Relaxed structures from a DFT study of these cases:
- an O vacancy with added F near the interface of amorphous HfO2 on amorphous InGaZnO4
- an O vacancy near the interface of amorphous HfO2 on amorphous InGaZnO4

They can include metastable forms and reference structures, such as a clean host or a free molecule. Learned potentials proposed many of the starting structures, and made any amorphous part.

A periodic cell (Ga20Hf40In20O160Zn20), relaxed in r2SCAN:
260
Lattice="11 0 0 0 11 0 0 0 26.3517" pbc="T T T"
O 7.809 1.063 0.052
O 6.013 8.416 0.122
In 1.693 9.341 0.218
O 4.354 5.723 0.431
O 5.145 0.103 0.451
Ga 0.865 4.36 0.717
O 3.401 8.287 0.667
In 9.469 2.205 0.855
O 10.377 5.636 0.909
Zn 5.217 2.041 0.98
O 0.184 7.999 1.121
O 7.607 9.801 1.54
Zn 6.959 7.547 1.617
O 7.163 5.468 1.699
In 4.817 9.589 1.813
In 1.876 1.076 1.902
In 9.683 9.599 1.862
O 0.738 10.325 1.855
O 0.762 2.88 1.992
O 1.826 5.386 2.007
Zn 7.246 0.625 2.069
O 3.654 2.192 2.204
Ga 8.979 5.551 2.243
In 3.619 6.62 2.19
O 6.607 2.462 2.333
O 8.769 7.492 2.326
Ga 0.633 6.803 2.473
O 9.237 0.908 2.637
O 9.218 3.704 2.627
O 5.322 7.777 2.801
O 3.201 10.485 2.835
Zn 2.956 3.806 2.939
Zn 6.153 4.238 2.877
O 1.975 7.849 3.146
O 5.841 10.895 3.404
O 4.5 4.934 3.501
Ga 1.627 9.646 3.579
Zn 4.232 0.982 3.715
O 10.445 5.969 3.656
Zn 8.152 2.482 3.819
In 0.102 3.891 3.775
O 10.313 9.337 3.936
O 1.237 0.654 4.093
O 7.625 6.023 4.538
In 9.103 7.643 4.532
In 10.207 0.424 4.591
O 1.987 4.014 4.626
In 5.753 7.178 4.759
Ga 6.838 10.4 4.841
O 6.791 3.27 5.024
O 3.652 6.823 5.037
O 7.257 8.663 4.995
O 8.189 0.68 5.229
O 10.186 2.683 5.173
O 3.76 1.794 5.407
O 2.102 9.481 5.445
In 3.607 4.814 5.641
Ga 7.254 4.819 5.876
In 2.049 0.656 6.087
Zn 5.481 2.155 6.062
Ga 3.015 8.064 6.179
O 5.995 0.116 6.333
O 5.614 5.563 6.377
O 9.925 7.574 6.478
O 0.005 10.815 6.505
O 4.78 8.495 6.759
Zn 0.385 8.869 6.777
Ga 10.642 3.124 6.908
Ga 7.811 0.989 7.087
O 8.369 4.92 7.339
O 0.113 4.832 7.392
O 1.825 7.523 7.449
Ga 4.92 10.174 7.502
O 1.037 2.011 7.577
Ga 9.777 6.142 7.58
O 6.524 2.254 7.709
O 3.185 4.485 7.722
Zn 5.663 7.003 7.73
O 3.198 10.812 7.735
O 9.249 2.19 7.751
O 8.567 10.631 8.075
Zn 1.707 5.752 8.206
In 10.489 0.485 8.476
O 7.317 7.29 8.671
Zn 2.261 2.808 8.777
O 0.647 9.614 8.833
In 7.814 3.512 8.89
O 5.851 10.442 9.036
O 4.645 6.49 9.29
O 10.421 6.71 9.299
In 7.668 9.223 9.252
Ga 2.423 10.093 9.272
Ga 4.314 4.616 9.383
Zn 5.632 1.43 9.451
O 4.064 2.735 9.508
Ga 10.996 8.366 10.044
O 3.713 8.972 9.964
O 6.204 4.5 10.082
O 9.332 4.034 10.192
O 2.493 5.583 10.158
O 7.338 1.992 10.307
O 2.054 0.454 10.392
O 10.155 0.991 10.495
In 6.449 6.645 10.58
Ga 3.282 7.255 10.604
O 9.377 9.055 10.579
O 1.525 3.056 10.677
Ga 9.75 5.723 10.752
O 1.469 8.014 11.13
O 6.572 8.827 11.061
Ga 5.013 9.899 11.063
O 5.029 0.729 11.223
In 8.321 0.655 11.539
In 3.317 1.858 11.453
In 10.572 2.925 11.451
O 8.3 6.436 11.559
Zn 0.704 0.182 11.711
Ga 1.929 4.621 11.722
Zn 6.718 3.268 11.78
O 0.071 5.107 11.861
O 4.661 6.763 11.931
O 3.703 3.962 12.005
In 8.768 8.419 12.559
O 4.33 9.45 12.736
O 0.088 9.767 12.785
Ga 4.611 5.213 12.947
O 10.737 1.552 13.016
O 7.447 1.913 12.976
Ga 1.06 8.184 13.023
O 8.292 10.395 13.136
O 2.525 0.952 13.196
O 6.328 4.546 13.215
O 10.45 7.267 13.339
O 2.072 6.485 13.39
O 1.356 3.832 13.474
Zn 5.574 8.236 13.461
Zn 7.861 5.817 13.739
O 7.293 7.62 13.75
O 9.353 4.612 14.03
Zn 10.068 10.854 14.049
Hf 0.169 5.499 14.109
Zn 3.296 10.295 14.06
Hf 1.315 2.061 14.375
O 1.916 8.689 14.677
Hf 7.203 1.167 14.8
O 4.344 5.37 14.762
O 5.315 2.207 15.073
Hf 3.032 6.921 15.24
O 4.7 8.098 15.256
O 0.643 0.22 15.487
Hf 5.92 4.137 15.453
O 8.925 0.465 15.555
O 10.885 2.842 15.714
O 7.695 2.929 15.65
O 2.696 2.465 15.827
O 5.963 10.817 15.751
O 1.68 5.441 15.893
O 7.314 5.524 15.893
O 10.254 6.027 15.926
O 3.286 10.604 15.971
Hf 9.117 4.35 16.181
Hf 4.355 1.209 16.534
Hf 1.378 9.618 16.599
Hf 5.752 9.02 16.724
Hf 10.293 1.196 16.83
O 7.505 8.213 16.871
O 2.397 7.746 17.084
O 10.805 8.261 17.122
O 5.36 4.275 17.33
Hf 1.766 3.43 17.377
Hf 0.592 6.398 17.449
O 10.854 4.268 17.637
O 5.055 7.388 17.891
O 10.373 10.538 17.941
O 5.724 1.458 18.015
O 8.29 4.613 18.024
Hf 6.711 6.078 18.073
Hf 9.01 8.774 18.127
O 0.936 1.81 18.254
O 9.213 1.992 18.318
O 3.355 2.344 18.284
O 2.232 10.212 18.272
O 5.021 9.903 18.5
O 2.099 5.152 18.57
O 7.887 10.39 18.676
Hf 3.511 8.453 18.982
Hf 5.145 3.227 19.123
O 8.082 7.17 19.126
Hf 9.749 3.823 19.302
O 10.553 6.079 19.298
Hf 2.455 0.798 19.625
Hf 6.2 0.237 19.741
Hf 9.501 0.431 19.701
O 5.802 5.258 19.676
O 1.61 7.752 19.651
O 9.908 8.817 20.021
O 6.756 2.474 20.132
O 4.444 1.24 20.342
Hf 1.341 5.738 20.374
O 0.42 0.176 20.551
O 8.608 4.807 20.603
O 4.207 7.584 20.646
O 2.897 9.917 20.578
O 0.422 3.972 20.663
O 9.6 2.233 20.777
O 4.097 3.824 20.779
Hf 9.207 6.759 20.879
O 7.984 0.225 21.01
Hf 0.747 9.102 21
O 2.181 1.972 21.312
O 5.893 9.903 21.428
Hf 4.639 5.702 21.565
Hf 7.456 3.515 21.694
O 0.126 7.009 21.735
O 7.808 7.838 21.837
Hf 0.31 2.229 21.863
O 2.507 5.927 21.985
Hf 4.109 9.21 22.237
Hf 4.043 2.318 22.283
O 6.473 5.194 22.28
Hf 7.808 9.781 22.416
O 2.012 8.687 22.582
O 9.983 9.564 22.562
O 3.953 0.211 22.817
O 6.076 2.4 22.844
O 8.934 5.726 22.902
O 5.033 7.391 23.082
O 4.104 4.283 23.196
O 8.61 2.94 23.26
O 0.554 0.817 23.439
Hf 1.485 6.958 23.443
O 0.33 3.403 23.499
Hf 7.208 6.724 23.545
O 8.454 0.117 24.031
O 7.203 8.75 24.134
O 3.181 2.109 24.25
Hf 9.637 4.438 24.336
Hf 10.34 10.422 24.36
O 6.065 0.293 24.538
O 3.897 9.27 24.503
Hf 7.217 2.013 24.573
O 0.056 6.029 24.611
O 2.915 6.351 24.7
Hf 4.068 0.249 24.843
O 5.848 5.834 24.872
O 0.565 8.641 24.878
Hf 1.147 2.078 24.991
Hf 3.981 4.36 25.16
O 8.434 6.342 25.309
Hf 4.542 7.431 25.306
O 8.206 3.598 25.64
O 5.519 3.031 25.676
Hf 7.228 10.039 25.791
O 10.732 0.833 25.906
O 10.718 3.382 25.924
Hf 10.117 7.285 25.875
O 9.258 9.26 25.91
O 2.237 3.696 25.993
O 2.335 0.411 26.106
Zn 6.895 4.924 26.227

A periodic cell (FGa20Hf40In20O159Zn20, charge +1), relaxed in r2SCAN:
260
Lattice="11 0 0 0 11 0 0 0 26.3517" pbc="T T T"
O 7.889 1.048 0.047
O 6.059 8.397 0.099
In 1.728 9.316 0.228
O 4.377 5.706 0.43
O 5.193 0.084 0.46
Ga 0.869 4.339 0.71
O 3.441 8.265 0.663
In 9.547 2.154 0.892
O 10.381 5.598 0.873
Zn 5.236 2.025 0.986
O 0.215 7.962 1.114
O 7.637 9.78 1.525
Zn 6.981 7.492 1.583
O 7.184 5.424 1.677
In 4.848 9.562 1.813
O 0.746 10.295 1.843
In 1.887 1.04 1.897
In 9.701 9.553 1.854
O 0.75 2.836 1.972
O 1.843 5.359 1.987
Zn 7.267 0.595 2.057
O 3.66 2.154 2.187
Ga 8.998 5.512 2.221
In 3.642 6.597 2.2
O 6.624 2.417 2.343
O 8.788 7.456 2.296
Ga 0.658 6.771 2.468
O 9.231 3.666 2.63
O 9.255 0.866 2.652
O 5.364 7.743 2.778
O 3.208 10.444 2.82
Zn 2.954 3.774 2.891
Zn 6.198 4.205 2.887
O 1.994 7.823 3.13
O 5.853 10.851 3.395
O 4.517 4.877 3.461
O 10.464 5.933 3.635
Ga 1.626 9.613 3.569
Zn 4.241 0.937 3.695
Zn 8.158 2.441 3.825
In 0.108 3.848 3.778
O 10.336 9.287 3.922
O 1.229 0.609 4.088
O 7.674 5.98 4.514
In 9.129 7.599 4.51
In 10.195 0.373 4.588
O 1.998 3.992 4.584
In 5.797 7.17 4.743
Ga 6.841 10.367 4.84
O 6.787 3.259 5.009
O 3.685 6.808 4.955
O 7.294 8.639 4.996
O 8.173 0.66 5.231
O 10.203 2.631 5.18
O 3.748 1.732 5.375
O 2.08 9.427 5.436
In 3.665 4.787 5.542
Ga 7.278 4.798 5.866
Zn 5.441 2.155 6.036
In 2.033 0.62 6.07
Ga 3.012 8.001 6.128
O 5.977 0.073 6.333
O 5.656 5.587 6.316
O 9.924 7.514 6.473
O 10.966 10.732 6.49
O 4.765 8.449 6.741
Zn 0.399 8.795 6.747
Ga 10.644 3.044 6.921
Ga 7.73 0.959 7.079
O 0.075 4.757 7.421
O 8.342 4.894 7.377
O 1.832 7.432 7.406
Ga 4.88 10.127 7.476
O 1.009 1.914 7.586
O 3.295 4.466 7.569
Ga 9.771 6.094 7.579
O 9.2 2.154 7.743
O 6.46 2.251 7.678
Zn 5.596 6.938 7.727
O 3.153 10.745 7.704
Zn 1.751 5.592 8.036
O 8.449 10.58 8.078
In 10.396 0.38 8.424
O 7.205 7.224 8.743
O 0.604 9.53 8.834
In 7.817 3.455 8.879
Zn 2.056 2.222 9.127
O 5.742 10.394 9.061
Ga 2.381 10 9.236
Ga 4.188 4.521 9.263
O 4.534 6.409 9.251
O 10.25 6.667 9.333
In 7.557 9.163 9.259
Zn 5.498 1.379 9.414
O 3.94 2.67 9.569
O 3.653 8.908 9.973
O 6.106 4.441 10.06
O 2.379 5.4 10.051
Ga 10.915 8.319 10.057
O 7.208 1.907 10.186
O 2.179 0.449 10.298
O 10.108 0.918 10.394
Ga 3.167 7.149 10.466
O 8.999 3.968 10.572
In 6.306 6.565 10.612
O 9.287 9.015 10.592
Ga 9.607 5.692 10.777
O 1.338 2.712 10.902
O 1.412 7.89 11.076
O 6.493 8.761 11.108
Ga 4.931 9.854 11.084
In 8.316 0.647 11.324
O 5.072 0.692 11.311
Ga 1.647 4.378 11.517
Zn 0.653 0.599 11.551
In 3.392 1.856 11.58
Zn 6.737 3.3 11.594
O 8.176 6.409 11.683
O 10.997 5.197 11.884
O 4.506 6.761 11.855
O 3.453 3.988 12.126
In 9.822 3.221 12.428
In 8.616 8.471 12.527
O 0.259 9.937 12.556
O 7.842 2.211 12.835
O 4.258 9.433 12.781
Ga 1.095 8.334 12.935
Ga 3.783 5.529 12.991
O 8.073 10.529 12.998
F 6.162 4.534 13.139
O 10.743 1.557 13.177
O 2.623 1.019 13.311
O 10.472 7.445 13.345
O 2.176 6.589 13.403
Zn 5.572 8.31 13.503
O 1.179 3.899 13.587
Zn 7.898 5.897 13.787
O 7.278 7.694 13.871
Zn 10.245 10.72 13.939
O 9.425 4.594 13.971
Hf 0.254 5.69 14.128
Zn 3.31 10.345 14.141
Hf 1.405 2.111 14.465
Hf 7.381 0.973 14.594
O 4.287 5.589 14.75
O 1.87 8.8 14.683
O 5.61 2.276 15.031
O 4.75 8.278 15.338
Hf 5.639 4.247 15.39
Hf 3.032 7.222 15.369
O 8.921 10.872 15.365
O 0.632 0.302 15.485
O 7.349 5.151 15.561
O 8.396 2.35 15.68
O 6.06 10.853 15.708
O 2.85 2.634 15.838
O 1.649 5.719 15.809
O 0.05 2.784 15.921
O 10.185 5.998 15.883
O 3.297 10.758 16.036
Hf 9.187 4.24 16.183
Hf 9.956 1.145 16.548
Hf 4.501 1.275 16.514
Hf 1.284 9.772 16.732
Hf 5.886 9.069 16.816
O 7.524 8.005 16.931
O 10.796 8.264 17.108
O 2.399 7.909 17.166
O 5.389 4.298 17.312
Hf 0.562 6.409 17.433
Hf 1.752 3.357 17.49
O 10.87 4.346 17.639
O 10.485 10.614 17.795
O 8.285 4.642 17.917
O 5.083 7.432 17.897
O 5.836 1.486 18.017
Hf 9.04 8.749 18.142
Hf 6.745 6.132 18.174
O 9.312 1.983 18.275
O 3.459 2.295 18.256
O 2.229 10.305 18.351
O 2.091 5.165 18.533
O 5.089 9.948 18.523
O 7.925 10.387 18.502
O 1.009 2.008 18.68
Hf 3.537 8.53 19.033
Hf 5.213 3.225 19.148
O 8.108 7.203 19.226
Hf 9.818 3.77 19.295
O 10.569 6.161 19.302
Hf 9.683 0.415 19.635
Hf 6.308 0.269 19.743
Hf 2.554 0.864 19.696
O 5.819 5.306 19.694
O 1.658 7.797 19.697
O 9.98 9.018 19.95
O 6.837 2.51 20.155
O 4.555 1.285 20.364
Hf 1.373 5.791 20.366
O 8.606 4.771 20.502
O 0.52 0.191 20.613
O 3 9.946 20.612
O 9.69 2.202 20.742
O 0.398 4.059 20.71
O 4.263 7.607 20.654
O 4.16 3.833 20.781
O 8.111 0.162 20.888
Hf 9.25 6.66 20.927
Hf 0.782 9.144 21.053
O 2.264 2.021 21.387
O 5.986 9.934 21.435
Hf 4.665 5.724 21.59
Hf 7.532 3.543 21.741
O 0.15 7.032 21.742
Hf 0.372 2.252 21.872
O 7.919 7.825 21.86
O 2.541 5.936 21.974
Hf 4.123 2.342 22.322
O 6.508 5.207 22.273
Hf 4.183 9.231 22.259
Hf 7.9 9.778 22.381
O 2.083 8.691 22.596
O 10.084 9.557 22.554
O 4.027 0.231 22.835
O 8.947 5.614 22.838
O 6.161 2.423 22.868
O 5.089 7.386 23.085
O 8.721 2.885 23.246
O 4.148 4.294 23.203
O 0.603 0.821 23.44
O 0.409 3.406 23.515
Hf 1.529 6.965 23.451
Hf 7.243 6.723 23.559
O 8.516 0.115 23.993
O 7.251 8.765 24.102
O 3.263 2.125 24.294
Hf 9.687 4.418 24.345
Hf 10.398 10.418 24.367
O 3.966 9.267 24.503
O 6.122 0.306 24.559
Hf 7.318 1.986 24.571
O 0.089 6.021 24.585
O 2.949 6.338 24.694
Hf 4.125 0.243 24.866
O 5.889 5.836 24.88
O 0.613 8.625 24.875
Hf 1.2 2.062 24.994
Hf 3.996 4.344 25.173
O 8.491 6.348 25.24
Hf 4.579 7.415 25.313
O 8.23 3.605 25.597
O 5.565 3.063 25.722
Hf 7.269 10.02 25.781
O 10.797 0.799 25.912
O 10.738 3.337 25.915
Hf 10.154 7.273 25.858
O 9.299 9.248 25.892
O 2.253 3.689 26.003
O 2.381 0.384 26.105
Zn 6.837 4.812 26.238

A periodic cell (FGa20Hf40In20O159Zn20, net moment 1 μB), relaxed in r2SCAN:
260
Lattice="11 0 0 0 11 0 0 0 26.3517" pbc="T T T"
O 7.907 1.042 0.029
O 6.077 8.392 0.075
In 1.732 9.324 0.229
O 4.372 5.716 0.429
O 5.192 0.084 0.459
Ga 0.861 4.346 0.718
O 3.447 8.274 0.666
In 9.546 2.158 0.911
O 10.365 5.596 0.855
Zn 5.239 2.028 1.001
O 0.226 7.963 1.107
O 7.631 9.785 1.513
Zn 6.989 7.505 1.588
O 7.185 5.432 1.688
In 4.846 9.573 1.823
O 0.747 10.299 1.834
In 1.883 1.045 1.923
In 9.7 9.572 1.859
O 0.746 2.842 1.975
O 1.841 5.373 1.978
Zn 7.275 0.597 2.063
O 3.663 2.155 2.19
Ga 9 5.52 2.225
In 3.651 6.597 2.222
O 6.655 2.425 2.319
O 8.802 7.472 2.279
Ga 0.666 6.783 2.471
O 9.27 0.842 2.639
O 9.234 3.667 2.636
O 5.374 7.757 2.774
O 3.203 10.446 2.826
Zn 2.957 3.776 2.895
Zn 6.219 4.201 2.926
O 2 7.834 3.128
O 4.517 4.882 3.441
O 5.851 10.864 3.389
O 10.465 5.942 3.625
Ga 1.615 9.617 3.583
Zn 4.233 0.934 3.712
In 0.109 3.855 3.793
Zn 8.168 2.446 3.85
O 10.36 9.291 3.919
O 1.227 0.613 4.09
O 7.684 6 4.503
In 9.144 7.61 4.516
In 10.196 0.374 4.605
O 2.001 4.012 4.578
In 5.807 7.202 4.754
Ga 6.842 10.391 4.838
O 3.69 6.814 4.94
O 6.766 3.295 4.978
O 7.315 8.667 4.976
O 8.169 0.695 5.217
O 10.197 2.631 5.184
O 3.734 1.737 5.378
O 2.084 9.432 5.442
In 3.684 4.79 5.541
Ga 7.285 4.818 5.859
Zn 5.422 2.184 6.046
In 2.03 0.623 6.09
Ga 3.02 8.002 6.125
O 5.973 0.092 6.323
O 5.668 5.613 6.309
O 9.936 7.525 6.478
O 10.969 10.738 6.501
O 4.779 8.459 6.721
Zn 0.411 8.802 6.771
Ga 10.637 3.049 6.932
Ga 7.728 0.978 7.082
O 0.083 4.766 7.402
O 8.349 4.902 7.368
O 1.848 7.434 7.412
Ga 4.889 10.136 7.471
O 1.002 1.919 7.604
O 3.308 4.456 7.566
Ga 9.777 6.099 7.582
O 6.456 2.271 7.669
Zn 5.608 6.952 7.732
O 3.159 10.744 7.719
O 9.194 2.166 7.757
Zn 1.762 5.586 8.025
O 8.454 10.585 8.055
In 10.391 0.389 8.446
O 7.213 7.231 8.756
O 0.618 9.535 8.846
In 7.799 3.48 8.882
Zn 2.047 2.224 9.149
O 5.751 10.4 9.054
O 4.521 6.426 9.234
Ga 4.192 4.525 9.262
O 10.263 6.653 9.34
In 7.564 9.176 9.261
Ga 2.398 10.008 9.259
Zn 5.475 1.365 9.42
O 3.932 2.667 9.59
O 2.383 5.386 10.045
O 3.658 8.924 10.033
O 6.088 4.462 10.07
Ga 10.926 8.307 10.054
O 7.169 1.937 10.189
O 2.168 0.45 10.325
O 10.068 0.925 10.424
Ga 3.166 7.144 10.462
O 8.998 3.968 10.577
In 6.298 6.581 10.623
O 9.302 9.004 10.593
Ga 9.614 5.688 10.791
O 1.319 2.704 10.928
O 1.415 7.88 11.087
O 6.517 8.764 11.125
Ga 4.944 9.826 11.157
In 8.242 0.627 11.308
O 5.07 0.669 11.339
Ga 1.652 4.376 11.509
Zn 0.623 0.589 11.558
In 3.388 1.849 11.599
Zn 6.705 3.307 11.602
O 8.177 6.396 11.704
O 4.49 6.751 11.836
O 0.008 5.188 11.901
O 3.439 3.984 12.154
In 9.803 3.194 12.414
In 8.615 8.462 12.514
O 0.264 9.935 12.586
O 7.804 2.2 12.846
Ga 1.091 8.323 12.944
O 4.325 9.424 12.88
Ga 3.785 5.539 12.992
O 8.069 10.526 13.017
O 10.726 1.55 13.212
F 6.142 4.524 13.16
O 2.621 1.02 13.341
O 2.185 6.597 13.42
O 10.48 7.432 13.366
O 1.185 3.885 13.63
Zn 5.646 8.389 13.702
Zn 7.916 5.887 13.788
O 7.335 7.695 13.914
Zn 10.178 10.712 13.924
O 9.439 4.572 13.978
Hf 0.274 5.678 14.135
Zn 3.296 10.352 14.167
Hf 1.38 2.096 14.482
Hf 7.338 0.969 14.594
O 1.883 8.805 14.7
O 4.304 5.608 14.754
O 5.571 2.27 15.063
Hf 5.631 4.245 15.399
Hf 3.069 7.247 15.381
O 8.858 10.855 15.379
O 0.573 0.284 15.511
O 4.789 8.285 15.486
O 7.358 5.111 15.552
O 8.367 2.338 15.687
O 6.008 10.847 15.72
O 1.673 5.736 15.819
O 2.82 2.613 15.879
O 10.202 5.97 15.897
O 0.022 2.769 15.952
O 3.21 10.774 16.064
Hf 9.192 4.225 16.175
Hf 9.901 1.129 16.542
Hf 4.479 1.24 16.541
Hf 1.277 9.759 16.72
O 7.551 7.814 16.924
Hf 6.018 9.118 16.982
O 10.798 8.244 17.098
O 2.417 7.9 17.191
O 5.395 4.348 17.331
Hf 0.577 6.396 17.43
Hf 1.731 3.316 17.521
O 10.87 4.33 17.675
O 10.348 10.578 17.789
O 8.291 4.61 17.925
O 5.855 1.531 18.018
O 5.163 7.52 18.039
Hf 9.018 8.682 18.128
Hf 6.769 6.121 18.172
O 9.276 1.93 18.302
O 3.447 2.281 18.29
O 7.558 10.098 18.277
O 2.116 10.287 18.394
O 2.097 5.138 18.547
O 4.915 10.073 18.502
O 0.968 1.954 18.706
Hf 3.53 8.542 19.044
Hf 5.219 3.251 19.163
Hf 9.795 3.717 19.294
O 10.581 6.194 19.31
O 8.128 7.175 19.268
Hf 6.288 0.28 19.693
Hf 9.838 0.397 19.659
Hf 2.576 0.84 19.72
O 5.82 5.309 19.718
O 1.671 7.784 19.718
O 9.995 9.098 19.91
O 6.839 2.527 20.179
O 4.571 1.291 20.382
Hf 1.373 5.781 20.363
O 8.616 4.74 20.506
O 3.009 9.944 20.628
O 8.141 0.067 20.692
O 0.592 0.188 20.673
O 0.379 4.064 20.71
O 4.26 7.625 20.687
O 9.728 2.163 20.772
O 4.157 3.843 20.793
Hf 9.258 6.618 20.948
Hf 0.801 9.123 21.063
O 2.281 2.042 21.384
O 6.001 9.958 21.431
Hf 4.661 5.737 21.591
Hf 7.516 3.572 21.77
O 0.147 7.045 21.751
Hf 0.397 2.279 21.899
O 7.95 7.828 21.861
O 2.533 5.932 21.977
Hf 4.13 2.35 22.332
O 6.503 5.235 22.284
Hf 4.199 9.236 22.273
Hf 7.918 9.787 22.332
O 10.102 9.579 22.528
O 2.097 8.688 22.606
O 4.03 0.238 22.842
O 8.936 5.6 22.842
O 6.161 2.434 22.883
O 5.101 7.402 23.102
O 4.152 4.303 23.211
O 8.721 2.902 23.256
O 0.616 0.837 23.45
O 0.417 3.429 23.534
Hf 1.53 6.965 23.458
Hf 7.24 6.747 23.572
O 8.521 0.14 23.936
O 7.269 8.797 24.067
O 3.266 2.135 24.299
Hf 9.683 4.427 24.37
Hf 10.391 10.433 24.358
O 3.968 9.276 24.512
O 6.123 0.319 24.563
Hf 7.323 1.993 24.581
O 0.082 6.032 24.587
O 2.948 6.339 24.693
Hf 4.126 0.252 24.875
O 5.894 5.841 24.887
O 0.61 8.636 24.87
Hf 1.203 2.06 25.017
Hf 3.993 4.347 25.18
O 8.49 6.367 25.233
Hf 4.576 7.416 25.33
O 8.221 3.618 25.609
O 5.561 3.068 25.73
Hf 7.265 10.023 25.772
O 10.792 0.794 25.907
O 10.732 3.329 25.923
Hf 10.153 7.289 25.863
O 9.295 9.263 25.873
O 2.247 3.699 26.006
O 2.381 0.399 26.107
Zn 6.817 4.812 26.261
